Relaxed structures from a DFT study of interstitial O in amorphous InGaZnO4 of low density (5.53 g/cm³)

They can include metastable forms and reference structures, such as a clean host or a free molecule. Learned potentials proposed many of the starting structures, and made any amorphous part.

A periodic cell (Ga24In24O97Zn24), relaxed in r2SCAN:
169
Lattice="13.1425 0 0 0 13.1425 0 0 0 13.1425" pbc="T T T"
O 3.732 0.124 0.046
Zn 5.412 4.379 0.144
Zn 7.688 2.055 0.218
Zn 10.103 7.065 0.266
O 11.97 7.445 0.349
O 11.252 1.054 0.376
O 5.389 10.755 0.368
O 3.6 5.07 0.638
O 11.371 4.258 0.804
Ga 6.633 12.101 0.88
Ga 8.368 9.66 0.977
In 11.803 9.741 1.048
Ga 2.219 8.345 1.239
O 7.002 8.364 1.175
Zn 2.44 3.541 1.302
In 12.889 5.611 1.334
O 4.084 7.835 1.268
O 2.795 10.147 1.274
O 0.932 13.067 1.302
O 6.203 5.444 1.514
O 9.954 8.863 1.543
Ga 5.316 9.232 1.471
O 8.049 11.285 1.61
Ga 12.276 0.292 1.662
In 9.511 4.11 1.815
O 9.104 6.182 1.772
Zn 3.937 0.584 1.917
Ga 4.495 6.142 2.015
O 8.186 2.363 2.117
O 11.82 11.661 2.124
Ga 7.308 6.77 2.166
O 0.402 9.351 2.184
O 5.898 0.029 2.256
O 3.742 2.434 2.285
In 1.531 11.343 2.353
O 0.993 4.19 2.486
O 1.474 6.95 2.472
O 11.923 6.729 3.018
O 12.213 1.549 3.051
O 5.623 9.863 3.167
In 10.023 7.737 3.298
O 3.327 12.438 3.341
O 3.641 5.108 3.403
Ga 0.184 7.941 3.419
In 6.973 1.542 3.517
O 5.418 6.954 3.486
O 10.254 3.964 3.743
Ga 3.942 3.306 3.85
O 7.983 7.487 3.761
In 5.317 11.752 3.845
Ga 1.655 5.292 3.928
In 10.441 1.917 4.139
In 0.199 2.818 4.233
O 10.979 9.482 4.196
In 11.864 11.353 4.249
O 0.773 11.71 4.212
Zn 11.406 5.354 4.527
Zn 6.228 8.547 4.474
O 5.574 2.899 4.621
O 2.312 3.394 4.793
Ga 4.153 6.522 4.832
O 6.171 0.226 4.906
O 0.039 4.794 4.891
O 10.806 13.037 4.868
O 8.579 1.569 5.047
O 2.338 6.483 5.154
O 0.207 8.249 5.209
In 2.294 12.84 5.159
O 10.312 6.822 5.29
Zn 8.363 6.562 5.52
O 4.506 8.209 5.625
O 0.905 1.236 5.762
O 11.659 2.428 5.829
O 5.225 10.94 5.774
O 7.968 11.424 5.867
Zn 9.123 12.869 5.862
O 3.578 1.298 5.968
In 11.442 8.533 5.985
Ga 5.389 1.333 6.133
Zn 6.059 4.157 6.16
O 4.907 5.591 6.248
O 7.291 8.066 6.231
O 7.934 4.833 6.344
Ga 2.23 2.459 6.418
Zn 8.443 2.854 6.451
Zn 1.471 7.469 6.526
In 12.109 0.442 6.637
In 3.71 9.849 6.636
O 12.31 11.408 6.587
O 2.613 11.629 6.743
Zn 8.11 9.707 6.841
Ga 6.45 11.766 6.867
O 6.486 2.477 7.182
In 5.664 7.264 7.289
O 9.946 9.408 7.287
Zn 0.9 10.915 7.405
Zn 11.627 3.291 7.549
O 1.886 9.167 7.508
O 5.559 0.072 7.598
O 10.108 13.033 7.618
O 11.969 8 7.925
O 9.579 3.188 7.993
O 2.17 3.29 7.975
Zn 10.83 11.192 7.988
O 7.014 10.627 8.221
O 4.668 8.782 8.29
O 1.468 6.739 8.386
O 12.214 1.471 8.508
O 12.456 4.643 8.527
In 8.273 5.01 8.451
Zn 1.267 4.854 8.715
Ga 10.27 8.146 8.663
O 6.585 6.201 8.791
O 9.883 6.304 8.783
Ga 6.122 1.273 8.874
In 9.753 1.357 9.109
O 0.953 11.952 9.052
Ga 0.122 7.745 9.151
In 2.806 8.667 9.46
O 7.73 0.989 9.613
O 5.026 2.592 9.636
Zn 3.075 2.786 9.637
O 11.443 10.545 9.648
Ga 11.338 5.463 9.695
In 5.744 10.067 9.713
In 2.846 12.329 9.835
Ga 0.104 1.2 10.003
O 3.736 10.503 9.985
O 9.428 8.835 10.082
O 2.054 1.168 10.229
O 7.72 4.128 10.304
O 0.868 9 10.264
Zn 5.566 6.753 10.378
O 12.276 6.861 10.431
O 5.079 13.133 10.372
O 2.263 4.387 10.519
O 3.702 7.199 10.532
In 0.095 10.977 10.746
O 5.993 11.999 10.717
Ga 5.991 3.675 10.762
O 6.467 8.449 10.811
O 12.852 2.757 11.032
O 10.527 4.531 11.008
Zn 7.828 12.792 11.043
O 10.175 1.573 11.054
Ga 10.217 10.304 11.094
O 9.529 12.004 11.173
Ga 8.178 8.197 11.297
O 12.852 13.095 11.336
O 5.23 5.174 11.469
Ga 8.829 4.811 11.617
Ga 1.068 3.694 11.766
O 2.026 11.675 11.768
Zn 10.903 13.111 11.934
In 2.907 6.03 12
Zn 0.085 7.367 12.026
O 8.734 6.604 12.056
Zn 5.179 0.916 12.204
O 11.77 10.357 12.247
In 11.128 2.901 12.334
O 5.955 2.721 12.42
O 8.852 9.544 12.355
In 1.623 0.483 12.541
O 0.813 5.293 12.643
O 1.822 7.775 12.71
O 7.043 0.293 12.791
O 1.849 2.516 12.93
Zn 3.568 11.205 12.888
O 8.854 3.577 12.981

A periodic cell (Ga24In24O97Zn24), relaxed in HSE06:
169
Lattice="13.1425 0 0 0 13.1425 0 0 0 13.1425" pbc="T T T"
O 3.717 0.127 0.054
Zn 7.7 2.059 0.243
Zn 5.447 4.405 0.152
O 11.255 1.121 0.338
Zn 10.193 7.048 0.263
O 12.047 7.468 0.341
O 5.37 10.762 0.411
O 3.638 5.088 0.637
O 11.412 4.302 0.774
Ga 6.624 12.105 0.902
Ga 8.418 9.682 0.988
In 11.758 9.845 1.044
Ga 2.375 8.29 1.075
O 4.202 7.84 1.198
O 7.076 8.365 1.166
O 2.641 10.117 1.226
Zn 2.432 3.59 1.325
In 12.934 5.664 1.341
O 0.848 13.015 1.278
O 6.243 5.459 1.534
Ga 5.415 9.224 1.476
Ga 12.214 0.323 1.65
O 9.983 8.861 1.552
O 8.031 11.282 1.629
In 9.585 4.088 1.805
O 9.187 6.16 1.754
Zn 3.929 0.575 1.928
Ga 4.528 6.144 2.028
O 8.202 2.355 2.14
Ga 7.416 6.75 2.094
O 11.572 11.768 2.075
O 5.885 0.025 2.273
O 3.692 2.417 2.307
O 1.46 7.193 2.282
In 1.482 11.336 2.371
O 1 4.288 2.524
O 0.08 9.62 2.48
O 12.162 1.582 3.036
O 11.972 6.744 3.049
O 5.649 9.867 3.172
In 10.054 7.76 3.32
O 3.308 12.391 3.327
O 3.651 5.088 3.409
Ga 0.221 8.005 3.395
In 6.976 1.532 3.522
O 5.351 6.975 3.503
O 10.283 3.932 3.734
O 8.001 7.432 3.722
Ga 3.961 3.3 3.844
In 5.301 11.741 3.861
In 10.401 1.883 4.147
Ga 1.644 5.12 4.09
In 11.807 11.32 4.141
O 0.659 11.904 4.144
In 0.119 2.736 4.319
O 10.794 9.533 4.312
Zn 11.42 5.353 4.513
Zn 6.217 8.513 4.459
O 5.58 2.89 4.618
O 2.325 3.383 4.812
Ga 4.104 6.525 4.824
O 6.153 0.223 4.892
O 10.794 13.004 4.861
O 0.004 4.684 4.987
O 8.557 1.559 5.055
O 2.27 6.514 5.068
In 2.255 12.852 5.115
O 0.171 8.269 5.203
O 10.316 6.816 5.286
Zn 8.361 6.548 5.498
O 4.458 8.197 5.637
O 0.902 1.253 5.773
O 11.613 2.354 5.844
O 5.204 10.947 5.786
O 3.57 1.273 5.946
O 7.941 11.418 5.881
Zn 9.123 12.835 5.856
In 11.422 8.537 6.001
Ga 5.38 1.312 6.128
Zn 6.033 4.173 6.161
O 4.859 5.597 6.245
O 7.261 8.051 6.193
Ga 2.242 2.434 6.433
O 7.914 4.826 6.352
Zn 8.412 2.851 6.455
Zn 1.438 7.48 6.508
In 12.084 0.385 6.634
In 3.694 9.838 6.625
O 12.309 11.397 6.617
O 2.554 11.561 6.606
Zn 8.096 9.688 6.826
Ga 6.433 11.743 6.887
O 6.448 2.474 7.18
In 5.632 7.273 7.272
O 9.917 9.384 7.322
Zn 0.902 10.893 7.414
O 1.906 9.144 7.538
O 5.565 0.07 7.602
Zn 11.616 3.228 7.572
O 10.092 13.03 7.625
O 11.966 8.03 7.94
O 9.553 3.171 7.997
O 2.207 3.279 7.975
Zn 10.826 11.171 7.985
O 7.006 10.609 8.229
O 1.429 6.697 8.327
O 4.678 8.815 8.28
In 8.281 5.019 8.448
O 12.266 1.435 8.484
O 12.443 4.601 8.524
Zn 1.256 4.826 8.698
O 6.595 6.207 8.738
Ga 10.272 8.136 8.683
O 9.892 6.296 8.788
Ga 6.124 1.288 8.86
In 9.721 1.34 9.098
Ga 0.142 7.733 9.133
O 1.05 11.895 9.071
In 2.825 8.681 9.485
O 7.715 1.003 9.626
Zn 3.087 2.767 9.646
O 5.046 2.585 9.665
Ga 11.357 5.455 9.688
In 5.755 10.05 9.724
O 11.451 10.598 9.664
In 2.877 12.306 9.93
Ga 0.122 1.218 10.004
O 9.491 8.822 10.134
O 3.767 10.47 10.087
O 2.069 1.156 10.25
O 0.875 8.996 10.241
O 7.722 4.179 10.318
Zn 5.606 6.75 10.341
O 12.33 6.823 10.416
O 3.722 7.117 10.393
O 5.081 13.095 10.396
O 2.277 4.359 10.533
In 0.109 10.979 10.734
O 5.998 11.999 10.702
Ga 6.013 3.67 10.78
O 6.512 8.441 10.804
O 10.223 1.609 11
O 12.881 2.775 11.029
O 10.535 4.551 11.012
Ga 10.235 10.337 11.098
Zn 7.82 12.796 11.058
O 9.53 12.028 11.187
Ga 8.214 8.214 11.33
O 12.868 13.104 11.317
O 5.248 5.178 11.468
Ga 8.848 4.828 11.633
Ga 1.085 3.695 11.797
O 2.007 11.684 11.803
Zn 10.921 0.01 11.903
In 2.99 5.974 11.92
Zn 0.154 7.339 12.013
O 8.771 6.619 12.081
Zn 5.18 0.917 12.219
O 11.788 10.378 12.242
In 11.154 2.932 12.307
O 5.971 2.73 12.437
O 8.866 9.586 12.364
O 1.959 7.747 12.547
In 1.594 0.486 12.568
O 0.869 5.294 12.668
O 7.033 0.292 12.812
Zn 3.545 11.2 12.929
O 1.823 2.512 12.978
O 8.871 3.585 12.991

A periodic cell (Ga24In24O97Zn24, charge -1, net moment 1 μB), relaxed in r2SCAN:
169
Lattice="13.1425 0 0 0 13.1425 0 0 0 13.1425" pbc="T T T"
O 3.678 0.115 0.062
Zn 5.439 4.352 0.134
Zn 7.692 2.049 0.216
O 11.252 1.159 0.32
Zn 10.196 7.01 0.33
O 12.045 7.511 0.337
O 3.621 5.066 0.609
O 5.246 10.791 0.553
O 11.35 4.395 0.765
Ga 6.582 12.09 0.873
Ga 2.349 8.278 1.031
Ga 8.395 9.682 0.976
In 11.769 9.816 1.023
O 4.174 7.846 1.195
O 7.045 8.373 1.188
O 2.55 10.101 1.163
Zn 2.391 3.602 1.317
O 0.842 13.042 1.255
In 12.923 5.693 1.356
O 6.237 5.448 1.486
O 9.965 8.863 1.542
Ga 5.388 9.224 1.538
Ga 12.212 0.339 1.623
O 7.989 11.277 1.627
In 9.534 4.117 1.829
O 9.131 6.192 1.836
Zn 3.927 0.583 1.909
Ga 4.524 6.138 1.967
O 11.543 11.783 2.012
O 8.24 2.34 2.118
Ga 7.328 6.776 2.195
O 1.415 7.203 2.243
O 5.885 0.049 2.27
O 3.62 2.416 2.298
In 1.494 11.368 2.353
O 0.978 4.295 2.545
O 0.023 9.669 2.563
O 12.166 1.605 3.003
O 11.967 6.77 3.068
O 5.628 9.862 3.236
In 10.038 7.785 3.339
O 3.316 12.39 3.3
O 3.643 5.143 3.363
O 5.432 6.998 3.426
Ga 0.224 8.024 3.414
In 6.957 1.558 3.508
O 10.313 3.96 3.744
Ga 3.971 3.338 3.803
O 7.987 7.514 3.791
In 5.324 11.772 3.869
In 10.397 1.883 4.103
Ga 1.646 5.16 4.097
In 11.821 11.314 4.074
O 0.645 11.995 4.109
In 0.108 2.78 4.308
O 10.739 9.574 4.324
O 5.638 3.005 4.449
Zn 6.271 8.555 4.515
Zn 11.415 5.386 4.556
O 2.359 3.456 4.818
Ga 4.138 6.559 4.75
O 10.809 12.992 4.846
O 6.135 0.264 4.927
O 8.57 1.526 5.012
O 0.015 4.735 5.018
O 2.288 6.603 5.003
In 2.278 12.908 5.082
O 0.197 8.323 5.218
O 10.341 6.864 5.316
Zn 8.393 6.611 5.561
O 4.491 8.21 5.61
O 0.924 1.3 5.749
O 11.603 2.358 5.823
O 5.22 10.963 5.802
Zn 9.127 12.827 5.825
O 3.614 1.333 5.921
O 7.935 11.419 5.887
Zn 6.084 4.227 6.043
In 11.439 8.623 6.014
Ga 5.424 1.36 6.213
O 4.867 5.613 6.16
O 7.989 4.861 6.29
O 7.264 8.081 6.278
Ga 2.271 2.478 6.421
Zn 8.402 2.835 6.405
Zn 1.458 7.488 6.5
O 2.529 11.549 6.528
In 12.095 0.379 6.602
In 3.699 9.847 6.609
O 12.314 11.369 6.622
Zn 8.084 9.724 6.898
Ga 6.434 11.779 6.904
O 6.508 2.597 7.024
In 5.591 7.265 7.287
O 9.912 9.408 7.358
Zn 0.91 10.882 7.391
O 5.557 0.099 7.634
Zn 11.566 3.181 7.582
O 1.931 9.14 7.569
O 10.068 13.019 7.618
O 11.981 8.006 7.923
O 9.515 3.113 7.992
O 2.189 3.267 7.991
Zn 10.818 11.196 8.001
O 1.418 6.653 8.269
O 4.695 8.878 8.295
O 7.009 10.692 8.285
O 12.283 1.426 8.449
In 8.261 4.959 8.408
O 12.408 4.576 8.494
Zn 1.217 4.801 8.674
O 6.514 6.068 8.674
Ga 10.291 8.114 8.673
O 9.861 6.285 8.776
In 9.575 1.279 9.121
Ga 0.181 7.723 9.107
O 1.191 11.822 9.057
Ga 5.876 0.971 9.217
O 5.043 2.635 9.545
In 2.877 8.751 9.559
O 11.521 10.558 9.621
O 7.603 0.838 9.743
Zn 3.087 2.75 9.663
Ga 11.342 5.45 9.664
In 5.848 9.99 9.821
Ga 0.1 1.278 9.993
In 2.959 12.327 9.974
O 9.573 8.783 10.168
O 0.895 8.971 10.247
O 2 1.209 10.285
O 7.716 4.17 10.317
Zn 5.613 6.648 10.304
O 3.737 7.08 10.325
O 4.822 0.042 10.434
O 12.349 6.804 10.386
O 3.886 10.436 10.376
O 2.238 4.359 10.515
Ga 5.999 3.637 10.729
O 6.598 8.25 10.714
In 0.153 10.987 10.716
O 10.157 1.638 10.999
O 12.811 2.825 11.008
O 10.509 4.577 11.002
Ga 10.304 10.32 11.074
O 9.672 12.043 11.095
Zn 7.889 12.648 11.153
Ga 8.267 8.186 11.346
O 12.855 13.119 11.271
O 6.746 11.133 11.369
O 5.206 5.127 11.452
Ga 8.822 4.841 11.632
Ga 1.034 3.717 11.783
O 1.967 11.685 11.8
Zn 10.958 0.061 11.876
In 2.997 5.946 11.87
Zn 0.148 7.329 11.991
O 8.791 6.611 12.147
Zn 5.135 0.872 12.188
O 11.837 10.342 12.216
In 11.1 2.974 12.312
O 8.861 9.62 12.347
O 5.952 2.697 12.398
In 1.593 0.513 12.539
O 1.972 7.734 12.493
O 0.829 5.315 12.666
O 7.009 0.295 12.808
Zn 3.52 11.145 12.85
O 1.759 2.545 12.984
O 8.848 3.592 12.988

A periodic cell (Ga24In24O97Zn24, charge -1, net moment 1 μB), relaxed in HSE06:
169
Lattice="13.1425 0 0 0 13.1425 0 0 0 13.1425" pbc="T T T"
O 3.662 0.129 0.101
Zn 5.424 4.383 0.101
Zn 7.657 2.06 0.226
O 11.261 1.161 0.323
Zn 10.171 7.012 0.326
O 12.023 7.47 0.352
O 3.614 5.095 0.583
O 5.257 10.798 0.56
O 11.35 4.357 0.765
Ga 6.579 12.098 0.911
Ga 2.333 8.29 1.043
Ga 8.396 9.674 0.973
In 11.746 9.84 1.043
O 4.161 7.874 1.207
O 7.041 8.381 1.199
O 2.536 10.112 1.211
Zn 2.388 3.616 1.296
In 12.902 5.674 1.347
O 0.831 13.027 1.257
O 6.224 5.47 1.462
Ga 12.21 0.349 1.634
O 9.968 8.876 1.572
Ga 5.389 9.234 1.55
O 8.008 11.278 1.6
In 9.533 4.101 1.814
O 9.121 6.17 1.819
Zn 3.922 0.599 1.946
Ga 4.521 6.159 1.947
O 11.545 11.795 2.038
O 8.193 2.37 2.113
Ga 7.331 6.772 2.177
O 5.883 0.05 2.298
O 3.621 2.439 2.282
O 1.405 7.216 2.252
In 1.464 11.37 2.377
O 0.981 4.311 2.528
O 0.01 9.666 2.548
O 12.177 1.602 3.026
O 11.952 6.765 3.06
O 5.65 9.898 3.233
O 3.641 5.164 3.338
In 10.042 7.789 3.342
O 3.304 12.402 3.329
O 5.433 7.008 3.408
Ga 0.202 8.024 3.402
In 6.959 1.574 3.522
O 10.306 3.941 3.725
Ga 3.982 3.368 3.771
O 8.001 7.497 3.77
In 5.309 11.79 3.892
In 10.423 1.889 4.135
Ga 1.649 5.16 4.079
In 11.807 11.325 4.093
O 0.638 11.973 4.134
In 0.125 2.771 4.317
O 10.763 9.571 4.339
O 5.647 3.038 4.399
Zn 11.415 5.371 4.525
Zn 6.274 8.555 4.488
Ga 4.135 6.575 4.73
O 2.378 3.458 4.799
O 6.135 0.282 4.928
O 10.819 12.999 4.868
O 8.586 1.539 5.004
O 0.019 4.719 4.989
O 2.293 6.586 5.002
In 2.268 12.901 5.102
O 0.179 8.297 5.208
O 10.344 6.856 5.303
Zn 8.398 6.605 5.54
O 4.495 8.224 5.578
O 0.946 1.312 5.737
O 11.624 2.356 5.836
O 5.215 10.984 5.813
Zn 9.134 12.847 5.845
O 3.622 1.321 5.943
O 7.943 11.437 5.902
Zn 6.087 4.228 5.998
In 11.437 8.587 6.013
O 4.884 5.628 6.125
Ga 5.425 1.34 6.238
O 7.276 8.084 6.248
O 7.99 4.867 6.297
Ga 2.295 2.488 6.405
Zn 8.392 2.845 6.403
Zn 1.457 7.484 6.489
O 2.547 11.54 6.524
In 12.099 0.387 6.622
In 3.716 9.84 6.605
O 12.331 11.409 6.655
Zn 8.104 9.723 6.878
Ga 6.442 11.766 6.915
O 6.497 2.607 6.991
In 5.617 7.254 7.242
O 9.927 9.402 7.352
Zn 0.935 10.895 7.409
O 1.948 9.137 7.537
Zn 11.573 3.163 7.615
O 10.07 13.041 7.644
O 5.597 0.096 7.654
O 11.977 8.015 7.931
O 9.506 3.111 7.995
O 2.214 3.289 7.966
Zn 10.841 11.199 8.013
O 1.412 6.663 8.271
O 4.702 8.816 8.258
O 7.003 10.652 8.267
O 12.337 1.429 8.441
In 8.257 4.974 8.405
O 12.407 4.583 8.5
Zn 1.22 4.804 8.664
O 6.52 6.082 8.653
Ga 10.288 8.114 8.672
O 9.861 6.285 8.774
In 9.533 1.297 9.121
Ga 0.173 7.719 9.113
O 1.18 11.838 9.079
Ga 5.867 0.95 9.252
O 5.051 2.624 9.541
In 2.869 8.737 9.507
Zn 3.085 2.757 9.648
Ga 11.34 5.453 9.667
O 11.51 10.594 9.661
O 7.596 0.83 9.77
In 5.834 9.946 9.776
Ga 0.111 1.264 10.003
In 2.951 12.327 9.983
O 9.573 8.787 10.16
O 0.904 8.983 10.213
O 3.876 10.449 10.196
O 2.005 1.211 10.287
O 7.716 4.17 10.301
Zn 5.594 6.652 10.278
O 12.342 6.807 10.388
O 3.724 7.114 10.358
O 4.794 0.054 10.456
O 2.233 4.364 10.517
Ga 6 3.635 10.716
O 6.604 8.247 10.703
In 0.164 10.978 10.724
O 10.201 1.612 10.967
O 12.817 2.807 11.02
O 10.514 4.556 10.989
Ga 10.315 10.3 11.109
O 9.657 12.001 11.229
Zn 7.896 12.654 11.198
Ga 8.272 8.166 11.327
O 6.707 11.125 11.313
O 12.879 13.107 11.288
O 5.2 5.123 11.416
Ga 8.829 4.818 11.619
Ga 1.038 3.706 11.78
O 1.996 11.683 11.807
Zn 10.977 0.048 11.88
In 2.966 5.965 11.865
Zn 0.119 7.314 12.013
O 8.792 6.587 12.118
Zn 5.115 0.879 12.206
O 11.868 10.297 12.232
In 11.101 2.956 12.302
O 5.945 2.708 12.39
O 8.901 9.543 12.367
In 1.589 0.507 12.548
O 1.939 7.733 12.516
O 0.823 5.299 12.667
O 6.979 0.288 12.827
O 1.76 2.534 12.976
O 8.86 3.571 12.971
Zn 3.5 11.198 12.953

A periodic cell (Ga24In24O97Zn24, charge -2), relaxed in r2SCAN:
169
Lattice="13.1425 0 0 0 13.1425 0 0 0 13.1425" pbc="T T T"
O 3.711 13.138 0.083
Zn 5.437 4.399 0.156
O 11.314 1.166 0.334
Zn 7.636 2.089 0.308
Zn 10.13 7.081 0.29
O 11.996 7.471 0.355
O 5.432 10.748 0.382
O 3.632 5.084 0.642
O 11.37 4.372 0.735
Ga 6.631 12.086 0.945
Ga 2.336 8.33 1.044
Ga 8.411 9.667 1.001
O 4.168 7.876 1.149
In 11.757 9.877 1.07
O 2.626 10.148 1.138
O 0.826 12.961 1.142
O 7.053 8.373 1.212
Zn 2.3 3.63 1.266
In 12.918 5.735 1.311
Ga 5.397 9.252 1.495
Ga 12.265 0.335 1.647
O 6.214 5.479 1.558
O 9.991 8.89 1.603
O 8.062 11.276 1.65
In 9.578 4.141 1.817
O 9.134 6.208 1.81
Zn 3.914 0.595 1.893
Ga 4.496 6.195 1.996
O 11.485 11.803 1.986
O 8.301 2.336 2.151
Ga 7.341 6.79 2.21
O 5.888 0.056 2.263
O 3.55 2.426 2.254
O 1.44 7.242 2.277
In 1.542 11.392 2.35
O 0.932 4.292 2.585
O 0.068 9.7 2.568
O 12.128 1.608 3.006
O 11.996 6.781 3.098
O 5.606 9.937 3.184
O 3.291 12.442 3.303
O 3.572 5.206 3.367
In 10.054 7.779 3.356
Ga 0.251 8.05 3.449
In 6.917 1.622 3.497
O 5.34 7.092 3.467
Ga 3.959 3.404 3.704
O 10.326 3.977 3.745
O 7.987 7.525 3.794
In 5.281 11.815 3.941
O 0.521 12.243 3.937
In 10.339 1.883 4.087
Ga 1.632 5.144 4.131
In 11.784 11.367 4.073
O 5.688 3.215 4.2
In 0.09 2.768 4.301
O 10.752 9.597 4.316
Zn 11.436 5.399 4.572
Zn 6.134 8.657 4.562
O 2.403 3.421 4.819
Ga 4.065 6.648 4.789
O 5.963 0.417 4.859
O 10.687 12.995 4.853
O 8.511 1.559 5.02
O 2.225 6.606 5.048
O 0.013 4.698 5.077
In 2.205 12.913 5.077
O 10.354 6.89 5.34
O 0.202 8.363 5.254
Zn 8.383 6.697 5.568
O 4.417 8.262 5.714
O 0.899 1.318 5.779
O 11.566 2.348 5.811
Zn 6.101 4.336 5.798
O 5.216 10.932 5.807
Zn 8.986 12.848 5.863
In 11.443 8.671 6.021
O 2.231 11.148 5.991
O 3.587 1.212 6.13
O 4.825 5.633 6.138
O 7.758 11.498 6.065
Ga 5.424 1.379 6.306
O 7.98 4.945 6.275
O 7.208 8.135 6.268
Ga 2.286 2.467 6.433
Zn 8.334 2.895 6.383
Zn 1.499 7.559 6.549
In 12.01 0.377 6.6
O 12.225 11.357 6.589
In 3.691 9.934 6.832
O 6.422 2.784 6.891
Zn 8.039 9.776 6.898
Ga 6.192 11.661 7.206
In 5.582 7.219 7.292
O 9.872 9.405 7.342
Zn 0.853 10.816 7.305
Zn 11.588 3.242 7.515
O 10.029 13.042 7.621
O 5.961 0.277 7.673
O 1.89 9.124 7.735
O 9.509 3.162 7.939
O 2.196 3.27 7.996
O 11.955 8.085 7.961
Zn 10.731 11.187 7.987
O 1.406 6.623 8.294
In 8.211 4.974 8.399
O 4.399 11.308 8.352
O 12.2 1.436 8.465
O 12.404 4.585 8.51
O 4.602 8.604 8.46
O 7.101 10.606 8.477
Ga 10.233 8.093 8.647
Zn 1.227 4.775 8.723
O 6.549 6.153 8.763
O 9.85 6.269 8.78
O 1.192 11.822 8.922
In 9.629 1.379 9.069
Ga 0.149 7.661 9.105
Ga 5.932 0.88 9.38
O 5.063 2.549 9.627
Zn 3.104 2.708 9.652
Ga 11.331 5.446 9.694
In 2.822 8.64 9.715
In 5.642 9.965 9.736
O 11.394 10.766 9.701
O 7.69 0.892 9.833
In 3.092 12.143 9.794
Ga 0.144 1.237 9.935
O 9.553 8.788 10.148
O 2.023 1.147 10.205
O 7.745 4.062 10.276
O 0.787 8.952 10.288
Zn 5.55 6.7 10.382
O 12.325 6.796 10.433
O 2.205 4.296 10.523
O 3.64 6.952 10.478
O 4.896 13.062 10.547
In 0.162 11.032 10.602
Ga 6.024 3.599 10.766
O 6.522 8.347 10.815
O 3.895 10.151 10.827
O 10.481 4.445 10.933
O 12.785 2.739 11.009
O 10.041 1.45 11.071
Ga 10.312 10.244 11.172
O 12.873 13.082 11.216
Ga 8.225 8.146 11.296
Zn 8.369 0.04 11.405
O 5.346 5.118 11.486
Ga 8.811 4.786 11.596
O 1.985 11.655 11.642
O 9.686 11.88 11.712
Ga 1.05 3.57 11.782
Zn 13.062 7.946 11.94
In 2.79 5.932 11.998
Zn 11.099 13.118 11.955
O 8.787 6.558 12.065
Zn 5.144 0.83 12.249
O 11.979 10.01 12.17
In 11.077 2.916 12.314
O 8.953 9.409 12.414
In 1.694 0.416 12.459
O 5.947 2.673 12.473
O 1.779 7.746 12.57
Zn 3.596 10.996 12.679
O 7.058 0.267 12.836
O 0.964 5.068 12.839
O 1.855 2.421 12.947
O 8.855 3.57 12.986
